Relaxed structures: P6322 BaAl2O4(0001) on F-43m InSb(110)

5 cells of BaAl2O4(0001) on 4 of InSb(110), with [1-100] along [1-10]; the film is strained by +2.8% and +0.7% in the plane and −0.8% along its normal. The learned potential PET-MAD placed the film on the substrate, for up to three pairs of terminations. DFT then relaxed up to 6 Å on each side of the interface, with the rest of the substrate held and the rest of the film rigid, and the same atoms of each slab alone.

The interface (50 Al, 25 Ba, 40 In, 100 O and 40 Sb atoms), relaxed in r2SCAN+rVV10:
255
Lattice="-9.2313 0 0 -4.6157 -13.055 0 0 0 57.6" pbc="T T F"
Sb -9.231 -7.957 7.02
Sb -4.616 -7.957 7.02
Sb -9.231 -1.43 7.02
Sb -4.616 -1.43 7.02
In -11.542 -9.321 7.837
In -6.926 -9.321 7.837
In -6.926 -2.793 7.837
In -2.311 -2.793 7.837
In -9.225 -6.583 9.52
In -4.609 -6.583 9.52
In -9.225 -0.055 9.52
In -4.609 -0.055 9.52
Sb -11.533 -11.472 9.615
Sb -6.917 -11.472 9.615
Sb -6.917 -4.945 9.615
Sb -2.302 -4.945 9.615
In -11.539 -9.791 11.889
In -6.923 -9.791 11.889
Sb -9.231 -8.159 11.889
Sb -4.616 -8.159 11.889
In -6.923 -3.264 11.889
In -2.308 -3.264 11.889
Sb -9.231 -1.632 11.889
Sb -4.616 -1.632 11.889
Sb -11.539 -11.423 14.197
Sb -6.923 -11.423 14.197
In -9.231 -6.528 14.197
In -4.616 -6.528 14.197
Sb -6.923 -4.896 14.197
Sb -2.308 -4.896 14.197
In -4.616 0 14.197
In 0 0 14.197
In -11.539 -9.791 16.505
In -6.923 -9.791 16.505
Sb -9.231 -8.159 16.505
Sb -4.616 -8.159 16.505
In -6.923 -3.264 16.505
In -2.308 -3.264 16.505
Sb -9.231 -1.632 16.505
Sb -4.616 -1.632 16.505
Sb -11.539 -11.423 18.812
Sb -6.923 -11.423 18.812
In -9.231 -6.528 18.812
In -4.616 -6.528 18.812
Sb -6.923 -4.896 18.812
Sb -2.308 -4.896 18.812
In -4.616 0 18.812
In 0 0 18.812
In -11.539 -9.791 21.12
In -6.923 -9.791 21.12
Sb -9.231 -8.159 21.12
Sb -4.616 -8.159 21.12
In -6.923 -3.264 21.12
In -2.308 -3.264 21.12
Sb -9.231 -1.632 21.12
Sb -4.616 -1.632 21.12
Sb -11.539 -11.423 23.428
Sb -6.923 -11.423 23.428
In -9.231 -6.528 23.428
In -4.616 -6.528 23.428
Sb -6.923 -4.896 23.428
Sb -2.308 -4.896 23.428
In -4.616 0 23.428
In 0 0 23.428
In -2.228 -3.13 25.621
In -6.841 -9.78 25.666
In -11.623 -9.732 25.689
Sb -9.198 -8.244 25.71
In -7.058 -3.226 25.678
Sb -4.656 -1.695 25.743
Sb -4.652 -8.034 25.883
Sb -9.245 -1.457 25.88
In -9.227 -12.848 27.819
Sb -2.106 -4.851 27.83
Sb -11.579 -11.373 27.94
In -9.143 -6.532 27.928
In -4.661 -5.925 27.927
Sb -7.089 -4.55 28.138
Sb -7.049 -11.099 28.151
In -4.775 -12.801 28.318
O -9.144 -7.688 29.91
O -1.265 -0.932 30.092
O -4.32 -0.313 30.069
O -4.368 -5.64 30.201
Al -7.258 -12.915 30.269
O -4.386 -11.016 30.448
Al -11.987 -10.381 30.389
Al -2.757 -4.925 30.401
Al -7.286 -2.671 30.414
Al -7.58 -7.703 30.641
O -8.873 -3.293 30.627
O -7.104 -0.959 30.611
O -11.792 -8.715 30.828
O -2.604 -3.314 30.979
Al -1.089 -2.446 31.047
Al -10.354 -13.022 31.114
O -6.729 -9.061 31.09
Al -10.478 -7.627 31.127
O -7.059 -6.186 31.145
O -10.846 -11.344 31.275
Al -5.802 -10.517 31.325
O -10.988 -5.981 31.326
Al -5.663 -5.146 31.287
O -6.088 -3.466 31.342
O -6.938 -11.851 31.569
O -9.768 -7.91 32.736
Ba -8.787 -5.025 32.825
O -0.849 -2.243 32.798
O -5.288 -0.187 32.805
Ba -13.225 -12.89 32.856
Ba -8.746 -10.489 32.941
O -5.133 -10.305 32.905
O -5.048 -5.345 32.887
Ba -4.005 -7.799 32.975
Ba -4.015 -2.593 33.018
Al -10.015 -7.778 34.525
Al -10.054 -2.505 34.548
Al -10.044 -13.023 34.554
Al -5.426 -10.378 34.607
Al -5.418 -5.177 34.584
O -8.511 -12.26 35.054
O -11.469 -12.071 35.053
O -5.548 -12.072 35.055
O -3.895 -9.649 35.054
O -10.164 -9.461 35.055
O -6.853 -9.46 35.053
O -8.511 -7.038 35.054
O -5.548 -6.85 35.055
O -11.469 -6.849 35.053
O -3.895 -4.427 35.054
O -10.164 -4.239 35.055
O -6.853 -4.238 35.053
O -8.511 -1.816 35.054
O -5.548 -1.629 35.055
O -2.237 -1.627 35.053
Al -6.975 -12.992 35.519
Al -11.59 -10.381 35.519
Al -6.975 -7.77 35.519
Al -2.359 -5.159 35.519
Al -6.975 -2.548 35.519
Ba -13.136 -12.991 37.253
O -6.989 -12.988 37.254
O -11.605 -10.377 37.254
Ba -8.52 -10.38 37.253
O -6.989 -7.766 37.254
Ba -3.904 -7.768 37.253
Ba -8.52 -5.157 37.253
O -2.374 -5.155 37.254
O -6.989 -2.544 37.254
Ba -3.904 -2.546 37.253
Al -6.974 -12.986 38.989
Al -11.59 -10.375 38.989
Al -6.974 -7.764 38.989
Al -2.358 -5.153 38.989
Al -6.974 -2.542 38.989
O -10.165 -11.297 39.452
O -6.852 -11.296 39.456
O -13.122 -11.108 39.458
O -11.468 -8.685 39.456
O -5.549 -8.686 39.452
O -8.506 -8.497 39.458
O -10.165 -6.075 39.452
O -6.853 -6.074 39.456
O -3.891 -5.886 39.458
O -5.549 -3.464 39.452
O -2.237 -3.463 39.456
O -8.506 -3.275 39.458
O -6.853 -0.852 39.456
O -0.933 -0.853 39.452
O -3.891 -0.664 39.458
Al -10.042 -12.987 39.92
Al -5.426 -10.376 39.92
Al -10.042 -7.765 39.92
Al -5.426 -5.154 39.92
Al -10.042 -2.543 39.92
Ba -13.11 -12.989 41.654
O -10.032 -12.989 41.654
Ba -8.495 -10.378 41.654
O -5.417 -10.378 41.654
O -10.032 -7.767 41.654
Ba -3.879 -7.767 41.654
Ba -8.495 -5.156 41.654
O -5.417 -5.156 41.654
O -10.032 -2.545 41.654
Ba -3.879 -2.545 41.654
Al -10.045 -12.993 43.389
Al -5.429 -10.382 43.389
Al -10.045 -7.771 43.389
Al -5.429 -5.16 43.389
Al -10.045 -2.549 43.389
O -8.511 -12.26 43.854
O -11.469 -12.071 43.852
O -5.548 -12.072 43.855
O -3.895 -9.649 43.854
O -10.164 -9.461 43.855
O -6.853 -9.46 43.852
O -8.511 -7.038 43.854
O -5.548 -6.85 43.855
O -11.469 -6.849 43.852
O -3.895 -4.427 43.854
O -10.164 -4.239 43.855
O -6.853 -4.238 43.852
O -8.511 -1.816 43.854
O -5.548 -1.629 43.855
O -2.237 -1.627 43.852
Al -6.975 -12.992 44.319
Al -11.59 -10.381 44.319
Al -6.975 -7.77 44.319
Al -2.359 -5.159 44.319
Al -6.975 -2.548 44.319
Ba -13.213 -12.943 46.027
Ba -8.597 -10.332 46.027
Ba -3.981 -7.721 46.027
Ba -8.597 -5.109 46.027
Ba -3.982 -2.498 46.027
O -6.906 -13.013 46.057
O -11.522 -10.402 46.057
O -6.906 -7.791 46.057
O -2.29 -5.18 46.057
O -6.906 -2.569 46.057
Al -7.121 -12.923 47.782
Al -11.737 -10.312 47.782
Al -7.121 -7.701 47.782
Al -2.505 -5.09 47.782
Al -7.121 -2.479 47.782
O -4.106 -11.005 48.058
O -8.722 -8.394 48.058
O -4.106 -5.783 48.058
O -8.722 -3.172 48.058
O -4.106 -0.561 48.058
O -7.042 -11.209 48.207
O -11.657 -8.598 48.207
O -7.042 -5.987 48.207
O -2.426 -3.376 48.207
O -7.042 -0.765 48.207
O -10.418 -11.238 48.495
O -5.803 -8.627 48.495
O -10.418 -6.016 48.495
O -5.803 -3.405 48.495
O -1.187 -0.794 48.495
Al -10.205 -12.975 48.816
Al -5.59 -10.364 48.816
Al -10.205 -7.753 48.816
Al -5.59 -5.142 48.816
Al -0.974 -2.531 48.816
Ba -13.309 -12.851 50.261
Ba -8.694 -10.239 50.261
Ba -4.078 -7.628 50.261
Ba -8.694 -5.018 50.261
Ba -4.078 -2.406 50.261
O -5.4 -10.663 50.512
O -10.016 -8.052 50.512
O -5.4 -5.441 50.512
O -10.016 -2.83 50.512
O -5.4 -0.219 50.512

The strained slab of P6322 BaAl2O4(0001) alone (50 Al, 25 Ba and 100 O atoms), relaxed in r2SCAN+rVV10:
175
Lattice="-9.2313 0 0 -4.6157 -13.055 0 0 0 33.6" pbc="T T F"
Al -7.033 -13.001 6.808
Al -11.649 -10.39 6.808
Al -7.033 -7.779 6.807
Al -2.417 -5.168 6.81
Al -7.033 -2.557 6.806
O -10.263 -11.322 7.039
O -6.886 -11.331 6.978
O -3.939 -11.092 6.972
O -11.501 -8.72 6.976
O -5.647 -8.711 7.036
O -8.555 -8.481 6.972
O -10.263 -6.1 7.038
O -6.886 -6.109 6.975
O -3.939 -5.87 6.974
O -5.648 -3.489 7.037
O -2.271 -3.498 6.98
O -8.556 -3.259 6.97
O -6.886 -0.887 6.975
O -1.032 -0.878 7.037
O -3.94 -0.648 6.971
Al -10.094 -13.014 7.412
Al -5.478 -10.403 7.412
Al -10.094 -7.792 7.412
Al -5.479 -5.181 7.412
Al -10.094 -2.57 7.412
Ba -13.163 -13.021 9.144
Ba -8.547 -10.407 9.143
Ba -3.932 -7.798 9.144
Ba -8.546 -5.185 9.143
Ba -3.934 -2.574 9.143
O -5.45 -10.447 9.155
O -10.067 -7.839 9.155
O -5.453 -5.226 9.155
O -10.062 -2.614 9.155
O -5.451 -0.007 9.155
Al -10.087 -13.044 10.889
Al -5.471 -10.433 10.889
Al -10.087 -7.822 10.889
Al -5.471 -5.211 10.889
Al -10.087 -2.6 10.889
O -8.554 -12.311 11.355
O -11.512 -12.122 11.354
O -5.591 -12.123 11.356
O -3.938 -9.7 11.355
O -10.207 -9.512 11.356
O -6.896 -9.511 11.354
O -8.554 -7.089 11.355
O -11.512 -6.9 11.354
O -5.591 -6.902 11.356
O -3.938 -4.478 11.355
O -10.207 -4.29 11.356
O -6.896 -4.289 11.354
O -8.554 -1.867 11.355
O -5.591 -1.679 11.356
O -2.281 -1.678 11.354
Al -7.018 -13.043 11.82
Al -11.634 -10.432 11.82
Al -7.018 -7.821 11.82
Al -2.402 -5.21 11.82
Al -7.018 -2.599 11.82
Ba -13.179 -13.041 13.554
O -7.032 -13.039 13.555
O -11.648 -10.428 13.555
Ba -8.563 -10.431 13.554
O -7.032 -7.817 13.555
Ba -3.947 -7.82 13.554
Ba -8.563 -5.208 13.554
O -2.417 -5.206 13.555
O -7.033 -2.595 13.555
Ba -3.947 -2.598 13.554
Al -7.017 -13.037 15.29
Al -11.633 -10.426 15.29
Al -7.017 -7.815 15.29
Al -2.402 -5.204 15.29
Al -7.017 -2.593 15.29
O -10.208 -11.348 15.753
O -6.896 -11.347 15.757
O -13.165 -11.159 15.758
O -11.511 -8.736 15.757
O -5.592 -8.737 15.753
O -8.55 -8.548 15.758
O -10.208 -6.126 15.753
O -6.896 -6.125 15.757
O -3.934 -5.937 15.758
O -5.592 -3.515 15.753
O -2.28 -3.514 15.757
O -8.55 -3.326 15.758
O -6.896 -0.903 15.757
O -0.977 -0.904 15.753
O -3.934 -0.715 15.758
Al -10.085 -13.038 16.221
Al -5.47 -10.427 16.221
Al -10.085 -7.816 16.221
Al -5.47 -5.205 16.221
Al -10.085 -2.594 16.221
Ba -13.153 -13.04 17.955
O -10.075 -13.04 17.955
Ba -8.538 -10.429 17.955
O -5.46 -10.429 17.955
O -10.075 -7.818 17.955
Ba -3.922 -7.818 17.955
Ba -8.538 -5.207 17.955
O -5.46 -5.207 17.955
O -10.075 -2.596 17.955
Ba -3.922 -2.596 17.955
Al -10.088 -13.044 19.69
Al -5.472 -10.433 19.69
Al -10.088 -7.822 19.69
Al -5.472 -5.211 19.69
Al -10.088 -2.6 19.69
O -8.554 -12.311 20.155
O -11.512 -12.122 20.154
O -5.591 -12.123 20.156
O -3.938 -9.7 20.155
O -10.207 -9.512 20.156
O -6.896 -9.511 20.154
O -8.554 -7.089 20.155
O -11.512 -6.9 20.154
O -5.591 -6.902 20.156
O -3.938 -4.478 20.155
O -10.207 -4.29 20.156
O -6.896 -4.289 20.154
O -8.554 -1.867 20.155
O -5.591 -1.679 20.156
O -2.281 -1.678 20.154
Al -7.018 -13.043 20.62
Al -11.634 -10.432 20.62
Al -7.018 -7.821 20.62
Al -2.402 -5.21 20.62
Al -7.018 -2.599 20.62
Ba -13.256 -12.993 22.328
Ba -8.64 -10.383 22.328
Ba -4.025 -7.771 22.328
Ba -8.64 -5.16 22.328
Ba -4.025 -2.55 22.328
O -11.565 -10.454 22.358
O -6.949 -7.842 22.358
O -2.334 -5.231 22.358
O -6.949 -2.62 22.358
O -2.334 -0.009 22.358
Al -7.164 -12.974 24.083
Al -11.78 -10.363 24.083
Al -7.164 -7.752 24.083
Al -2.548 -5.141 24.083
Al -7.164 -2.53 24.083
O -4.149 -11.056 24.359
O -8.765 -8.445 24.359
O -4.149 -5.834 24.359
O -8.765 -3.223 24.359
O -4.149 -0.612 24.359
O -7.085 -11.26 24.508
O -11.701 -8.649 24.508
O -7.085 -6.038 24.508
O -2.469 -3.427 24.508
O -7.085 -0.816 24.508
O -10.462 -11.289 24.796
O -5.846 -8.678 24.796
O -10.462 -6.067 24.796
O -5.846 -3.456 24.796
O -1.23 -0.845 24.796
Al -10.249 -13.026 25.117
Al -5.633 -10.415 25.117
Al -10.249 -7.804 25.117
Al -5.633 -5.193 25.117
Al -1.017 -2.582 25.117
Ba -13.352 -12.902 26.562
Ba -8.737 -10.29 26.562
Ba -4.121 -7.679 26.562
Ba -8.737 -5.069 26.562
Ba -4.121 -2.458 26.562
O -5.444 -10.714 26.813
O -10.059 -8.103 26.813
O -5.444 -5.492 26.813
O -10.059 -2.881 26.813
O -5.444 -0.27 26.813

The interface (50 Al, 25 Ba, 40 In, 100 O and 40 Sb atoms), relaxed in r2SCAN+rVV10:
255
Lattice="-9.2313 0 0 -4.6157 -13.055 0 0 0 57.6" pbc="T T F"
Sb -9.231 -7.957 6.993
Sb -4.616 -7.957 6.993
Sb -9.231 -1.43 6.993
Sb -4.616 -1.43 6.993
In -11.542 -9.321 7.811
In -6.926 -9.321 7.811
In -6.926 -2.793 7.811
In -2.311 -2.793 7.811
In -9.225 -6.583 9.494
In -4.609 -6.583 9.494
In -9.225 -0.055 9.494
In -4.609 -0.055 9.494
Sb -11.533 -11.472 9.589
Sb -6.917 -11.472 9.589
Sb -6.917 -4.945 9.589
Sb -2.302 -4.945 9.589
In -11.539 -9.791 11.863
In -6.923 -9.791 11.863
Sb -9.231 -8.159 11.863
Sb -4.616 -8.159 11.863
In -6.923 -3.264 11.863
In -2.308 -3.264 11.863
Sb -9.231 -1.632 11.863
Sb -4.616 -1.632 11.863
Sb -11.539 -11.423 14.171
Sb -6.923 -11.423 14.171
In -9.231 -6.528 14.171
In -4.616 -6.528 14.171
Sb -6.923 -4.896 14.171
Sb -2.308 -4.896 14.171
In -4.616 0 14.171
In 0 0 14.171
In -11.539 -9.791 16.479
In -6.923 -9.791 16.479
Sb -9.231 -8.159 16.479
Sb -4.616 -8.159 16.479
In -6.923 -3.264 16.479
In -2.308 -3.264 16.479
Sb -9.231 -1.632 16.479
Sb -4.616 -1.632 16.479
Sb -11.539 -11.423 18.786
Sb -6.923 -11.423 18.786
In -9.231 -6.528 18.786
In -4.616 -6.528 18.786
Sb -6.923 -4.896 18.786
Sb -2.308 -4.896 18.786
In -4.616 0 18.786
In 0 0 18.786
In -11.539 -9.791 21.094
In -6.923 -9.791 21.094
Sb -9.231 -8.159 21.094
Sb -4.616 -8.159 21.094
In -6.923 -3.264 21.094
In -2.308 -3.264 21.094
Sb -9.231 -1.632 21.094
Sb -4.616 -1.632 21.094
Sb -11.539 -11.423 23.402
Sb -6.923 -11.423 23.402
In -9.231 -6.528 23.402
In -4.616 -6.528 23.402
Sb -6.923 -4.896 23.402
Sb -2.308 -4.896 23.402
In -4.616 0 23.402
In 0 0 23.402
In -11.677 -9.7 25.558
Sb -9.254 -8.28 25.594
Sb -4.625 -1.78 25.611
In -7.059 -3.224 25.653
In -6.87 -9.848 25.754
Sb -4.676 -8.066 25.841
In -2.193 -3.276 25.758
Sb -9.236 -1.445 25.945
In -9.361 -12.684 27.318
In -9.33 -6.128 27.323
Sb -6.942 -4.914 27.877
Sb -11.433 -10.914 28.036
Sb -7.091 -11.329 28.148
Sb -2.33 -4.693 28.232
In -4.526 -12.479 28.258
In -4.581 -6.448 28.263
O -4.553 -7.166 30.279
O -13.661 -12.774 30.375
Ba -1.5 -1.998 30.749
O -4.805 -1.652 30.696
O -9.014 -9.053 30.792
Ba -10.675 -7.153 30.818
O -9.006 -3.888 30.814
Ba -10.675 -12.44 30.938
Ba -6.462 -9.306 30.867
Ba -6.379 -3.936 30.968
Al -4.639 -12.328 32.091
Al -4.628 -6.98 32.06
Al -9.236 -9.538 32.445
Al -4.603 -1.754 32.417
O -6.184 -11.555 32.5
O -6.236 -6.376 32.499
Al -9.227 -4.329 32.466
O -12.534 -11.302 32.676
O -4.501 -8.625 32.718
O -3.263 -6.034 32.65
O -9.105 -11.277 32.778
O -9.147 -6.079 32.818
O -9.15 -0.895 32.805
O -10.82 -8.912 32.912
O -1.568 -3.666 32.937
O -4.516 -3.435 32.93
O -6.166 -1.097 32.993
O -3.205 -0.851 32.965
O -7.87 -8.719 33.227
Al -7.655 -12.18 33.26
Al -12.393 -9.63 33.255
Al -7.689 -6.959 33.32
Al -3.112 -4.406 33.308
O -7.858 -3.51 33.26
Al -7.744 -1.756 33.408
O -7.552 -12.055 35.013
O -12.402 -9.628 35.018
Ba -10.803 -6.94 35.026
O -7.539 -6.744 35.042
O -3.106 -4.518 35.047
Ba -1.494 -1.684 35.029
Ba -10.83 -12.178 35.066
Ba -6.118 -9.554 35.099
Ba -6.101 -4.367 35.124
O -7.794 -1.479 35.092
Al -7.691 -12.135 36.777
Al -12.306 -9.524 36.777
Al -7.691 -6.913 36.777
Al -3.075 -4.302 36.777
Al -7.691 -1.691 36.777
O -6.156 -12.868 37.243
O -7.81 -10.445 37.243
O -4.499 -10.447 37.241
O -10.772 -10.257 37.243
O -9.115 -7.836 37.241
O -3.194 -7.834 37.243
O -6.156 -7.646 37.243
O -7.81 -5.223 37.243
O -4.499 -5.225 37.241
O -10.772 -5.035 37.243
O -9.115 -2.614 37.241
O -3.194 -2.612 37.243
O -6.157 -2.424 37.243
O -7.81 -0.001 37.243
O -4.499 -0.003 37.241
Al -4.621 -12.136 37.708
Al -9.236 -9.525 37.708
Al -4.621 -6.914 37.708
Al -9.236 -4.303 37.708
Al -4.621 -1.692 37.708
Ba -10.781 -12.138 39.441
O -4.635 -12.14 39.442
O -9.251 -9.529 39.442
Ba -6.166 -9.527 39.441
Ba -10.781 -6.916 39.441
O -4.635 -6.918 39.442
O -9.251 -4.307 39.442
Ba -6.166 -4.305 39.441
O -4.635 -1.696 39.442
Ba -1.55 -1.694 39.441
Al -4.62 -12.142 41.177
Al -9.236 -9.531 41.177
Al -4.62 -6.92 41.177
Al -9.236 -4.309 41.177
Al -4.62 -1.698 41.177
O -6.152 -11.409 41.646
O -12.426 -11.22 41.64
O -9.114 -11.221 41.644
O -10.768 -8.798 41.646
O -7.81 -8.609 41.64
O -4.498 -8.61 41.644
O -6.152 -6.187 41.646
O -9.114 -5.999 41.644
O -3.195 -5.998 41.64
O -1.537 -3.576 41.646
O -7.811 -3.387 41.64
O -4.498 -3.388 41.644
O -6.152 -0.965 41.646
O -9.114 -0.777 41.644
O -3.195 -0.776 41.64
Al -7.688 -12.142 42.108
Al -12.304 -9.53 42.108
Al -7.688 -6.919 42.108
Al -3.072 -4.309 42.108
Al -7.688 -1.698 42.108
Ba -10.756 -12.139 43.842
O -7.678 -12.139 43.842
O -12.294 -9.528 43.842
Ba -6.14 -9.528 43.842
Ba -10.756 -6.917 43.842
O -7.678 -6.917 43.842
Ba -6.14 -4.306 43.842
O -3.062 -4.306 43.842
O -7.678 -1.695 43.842
Ba -1.525 -1.695 43.842
Al -7.691 -12.135 45.577
Al -12.306 -9.524 45.577
Al -7.691 -6.913 45.577
Al -3.075 -4.302 45.577
Al -7.691 -1.691 45.577
O -6.156 -12.868 46.042
O -7.81 -10.445 46.043
O -4.499 -10.447 46.041
O -10.772 -10.257 46.042
O -9.115 -7.836 46.041
O -3.194 -7.834 46.043
O -6.156 -7.646 46.042
O -7.81 -5.223 46.043
O -4.499 -5.225 46.041
O -10.772 -5.035 46.042
O -9.115 -2.614 46.041
O -3.194 -2.612 46.043
O -6.157 -2.424 46.042
O -7.81 -0.001 46.043
O -4.499 -0.003 46.041
Al -4.621 -12.136 46.507
Al -9.236 -9.525 46.507
Al -4.621 -6.914 46.507
Al -9.236 -4.303 46.507
Al -4.621 -1.692 46.507
O -4.637 -12.141 48.24
O -9.253 -9.53 48.24
O -4.637 -6.919 48.24
O -9.253 -4.308 48.24
O -4.637 -1.697 48.24
Ba -10.784 -12.139 48.266
Ba -6.168 -9.528 48.266
Ba -10.784 -6.917 48.266
Ba -6.168 -4.306 48.266
Ba -1.553 -1.695 48.266
Al -4.624 -12.146 49.984
Al -9.239 -9.535 49.984
Al -4.624 -6.924 49.984
Al -9.239 -4.313 49.984
Al -4.624 -1.702 49.984
O -6.165 -11.448 50.401
O -12.453 -11.203 50.404
O -9.076 -11.213 50.407
O -10.781 -8.837 50.401
O -7.838 -8.592 50.404
O -4.461 -8.602 50.407
O -6.165 -6.226 50.401
O -9.076 -5.991 50.407
O -3.222 -5.981 50.404
O -1.549 -3.615 50.401
O -7.838 -3.37 50.404
O -4.461 -3.38 50.407
O -6.165 -1.004 50.401
O -9.076 -0.769 50.407
O -3.222 -0.759 50.404
Al -7.686 -12.147 50.608
Al -12.302 -9.536 50.608
Al -7.686 -6.925 50.608
Al -3.071 -4.314 50.608
Al -7.686 -1.703 50.608

The strained slab of P6322 BaAl2O4(0001) alone (50 Al, 25 Ba and 100 O atoms), relaxed in r2SCAN+rVV10:
175
Lattice="-9.2313 0 0 -4.6157 -13.055 0 0 0 33.6" pbc="T T F"
O -5.138 -12.182 6.809
O -8.968 -10.02 6.828
O -4.375 -6.359 6.813
O -9.701 -4.252 6.802
O -4.835 -1.664 6.786
Ba -6.329 -9.811 7.016
Ba -10.932 -6.564 7.024
Ba -5.922 -4.216 6.996
Ba -10.512 -12.164 7.106
Ba -1.531 -1.657 7.056
Al -4.684 -12.125 8.488
Al -9.213 -9.552 8.495
Al -4.571 -6.819 8.485
Al -9.253 -4.24 8.485
Al -4.625 -1.671 8.508
O -12.455 -11.181 8.867
O -10.765 -8.787 8.892
O -4.467 -8.547 8.88
O -7.776 -3.321 8.859
O -3.201 -0.696 8.921
O -7.823 -8.562 8.98
O -6.122 -6.155 9.049
O -9.074 -5.923 9.023
O -4.42 -3.358 9.005
O -9.077 -0.735 9.04
O -6.14 -11.347 9.215
O -3.136 -5.994 9.2
O -1.472 -3.512 9.237
O -6.098 -0.933 9.183
O -9.138 -11.158 9.276
Al -12.305 -9.503 9.416
Al -7.672 -6.882 9.489
Al -7.671 -1.684 9.508
Al -7.69 -12.123 9.574
Al -3.026 -4.272 9.573
O -12.307 -9.517 11.196
Ba -6.12 -9.472 11.24
Ba -10.73 -6.927 11.238
O -7.679 -6.933 11.239
O -7.723 -1.782 11.246
O -7.685 -12.292 11.281
Ba -10.747 -12.136 11.286
Ba -6.113 -4.298 11.268
O -3.158 -4.242 11.281
Ba -1.513 -1.679 11.308
Al -7.701 -12.141 12.987
Al -12.317 -9.53 12.987
Al -7.701 -6.919 12.987
Al -3.086 -4.308 12.987
Al -7.701 -1.697 12.987
O -6.167 -12.873 13.453
O -7.82 -10.45 13.454
O -4.51 -10.452 13.451
O -10.783 -10.262 13.453
O -9.125 -7.841 13.451
O -3.205 -7.839 13.454
O -6.167 -7.651 13.453
O -7.82 -5.228 13.454
O -4.51 -5.23 13.451
O -10.783 -5.04 13.453
O -9.125 -2.619 13.451
O -3.205 -2.617 13.454
O -6.167 -2.429 13.453
O -7.82 -0.006 13.454
O -4.51 -0.008 13.451
Al -4.631 -12.142 13.918
Al -9.247 -9.53 13.918
Al -4.631 -6.919 13.918
Al -9.247 -4.309 13.918
Al -4.631 -1.698 13.918
Ba -10.792 -12.143 15.651
O -4.646 -12.146 15.652
O -9.262 -9.535 15.652
Ba -6.176 -9.532 15.651
Ba -10.792 -6.921 15.651
O -4.646 -6.924 15.652
O -9.262 -4.313 15.652
Ba -6.176 -4.31 15.651
O -4.646 -1.702 15.652
Ba -1.561 -1.699 15.651
Al -4.631 -12.148 17.387
Al -9.246 -9.537 17.387
Al -4.631 -6.925 17.387
Al -9.246 -4.314 17.387
Al -4.631 -1.703 17.387
O -6.163 -11.415 17.856
O -12.437 -11.225 17.85
O -9.125 -11.226 17.854
O -10.779 -8.803 17.856
O -7.821 -8.614 17.85
O -4.509 -8.616 17.854
O -6.163 -6.192 17.856
O -9.125 -6.005 17.854
O -3.205 -6.003 17.85
O -1.547 -3.581 17.856
O -7.821 -3.392 17.85
O -4.509 -3.393 17.854
O -6.163 -0.97 17.856
O -9.125 -0.782 17.854
O -3.205 -0.781 17.85
Al -7.699 -12.147 18.318
Al -12.314 -9.536 18.318
Al -7.699 -6.925 18.318
Al -3.083 -4.314 18.318
Al -7.699 -1.703 18.318
Ba -10.767 -12.145 20.053
O -7.689 -12.145 20.052
O -12.304 -9.534 20.052
Ba -6.151 -9.534 20.053
Ba -10.767 -6.923 20.053
O -7.689 -6.923 20.052
Ba -6.151 -4.312 20.053
O -3.073 -4.311 20.052
O -7.689 -1.7 20.052
Ba -1.535 -1.701 20.053
Al -7.701 -12.141 21.787
Al -12.317 -9.53 21.787
Al -7.701 -6.919 21.787
Al -3.086 -4.308 21.787
Al -7.701 -1.697 21.787
O -6.167 -12.873 22.253
O -7.82 -10.45 22.253
O -4.51 -10.452 22.251
O -10.783 -10.262 22.253
O -9.125 -7.841 22.251
O -3.205 -7.839 22.253
O -6.167 -7.651 22.253
O -7.82 -5.228 22.253
O -4.51 -5.23 22.251
O -10.783 -5.04 22.253
O -9.125 -2.619 22.251
O -3.205 -2.617 22.253
O -6.167 -2.429 22.253
O -7.82 -0.006 22.253
O -4.51 -0.008 22.251
Al -4.631 -12.142 22.718
Al -9.247 -9.53 22.718
Al -4.631 -6.919 22.718
Al -9.247 -4.309 22.718
Al -4.631 -1.698 22.718
Ba -10.795 -12.145 24.477
O -4.648 -12.146 24.451
O -9.264 -9.535 24.451
Ba -6.179 -9.534 24.477
Ba -10.795 -6.923 24.477
O -4.648 -6.924 24.451
O -9.264 -4.313 24.451
Ba -6.179 -4.312 24.477
O -4.648 -1.702 24.451
Ba -1.563 -1.701 24.477
Al -4.635 -12.151 26.195
Al -9.25 -9.54 26.195
Al -4.635 -6.929 26.195
Al -9.25 -4.318 26.195
Al -4.635 -1.707 26.195
O -6.176 -11.453 26.612
O -12.464 -11.209 26.614
O -9.087 -11.219 26.617
O -10.791 -8.842 26.612
O -7.848 -8.598 26.614
O -4.471 -8.608 26.617
O -6.176 -6.231 26.612
O -9.087 -5.997 26.617
O -3.233 -5.987 26.614
O -1.56 -3.62 26.612
O -7.848 -3.376 26.614
O -4.471 -3.386 26.617
O -6.176 -1.009 26.612
O -9.087 -0.775 26.617
O -3.233 -0.765 26.614
Al -7.697 -12.153 26.818
Al -12.313 -9.542 26.818
Al -7.697 -6.931 26.818
Al -3.081 -4.32 26.818
Al -7.697 -1.709 26.818
